Relaxed surfaces of AlVO4 (R-3)

Miller indices refer to the conventional cell with roughly a = 4.9 Å, c = 21.3 Å. A slab's termination, or an adsorbate's site, needn't be the most stable one. Unless it was free, the lattice is the bulk crystal's, which may come from another functional.

A (0001) slab (4 Al, 16 O and 4 V atoms), relaxed in r2SCAN+rVV10 with the first 10 atoms held:
24
Lattice="4.8354 0 0 -2.4177 4.1876 0 0 0 28.0477" pbc="T T F"
O 3.166 0.005 11.595
O 0.839 1.443 11.595
O 3.248 2.739 11.595
V 0 0 12.252
O 0 0 13.823
O 0 2.792 14.225
V 0 2.792 15.795
O 1.588 0.052 16.452
O 3.996 1.349 16.452
O 1.669 2.786 16.452
O 0 0 7.289
V 0 0 8.853
O -0.836 1.452 9.504
O 1.578 2.737 9.504
O -0.742 4.186 9.504
Al 2.418 1.396 10.546
Al 0 2.792 10.557
Al 0 0 17.491
Al 2.418 1.396 17.502
O 3.257 0.055 18.544
O 0.836 1.339 18.544
O 3.159 2.794 18.544
V 0 2.792 19.194
O 0 2.792 20.758

A (0001) slab (6 Al, 24 O and 6 V atoms), relaxed in r2SCAN+rVV10 with the first 14 atoms held:
36
Lattice="4.8354 0 0 -2.4177 4.1876 0 0 0 34.9924" pbc="T T F"
O 0 0 13.823
O 0 2.792 14.225
V 0 2.792 15.795
O 1.588 0.052 16.452
O 3.996 1.349 16.452
O 1.669 2.786 16.452
Al 0 0 17.487
Al 2.418 1.396 17.506
O 3.257 0.047 18.54
O 0.83 1.343 18.54
O 3.166 2.797 18.54
V 0 2.792 19.197
O 0 2.792 20.768
O 2.418 1.396 21.17
O 0 0 7.288
V 0 0 8.852
O -0.837 1.452 9.503
O 1.578 2.737 9.503
O -0.742 4.186 9.503
Al 2.418 1.396 10.545
Al 0 2.792 10.555
O 3.167 0.004 11.594
O 0.838 1.443 11.594
O 3.248 2.741 11.594
V 0 0 12.252
V 2.418 1.396 22.74
O -0.749 1.392 23.398
O 1.587 2.843 23.398
O -0.838 4.141 23.398
Al 0 0 24.447
Al 0 2.792 24.437
O 0.742 1.397 25.49
O -1.578 2.846 25.49
O 0.837 4.131 25.49
V 2.418 1.396 26.14
O 2.418 1.396 27.704
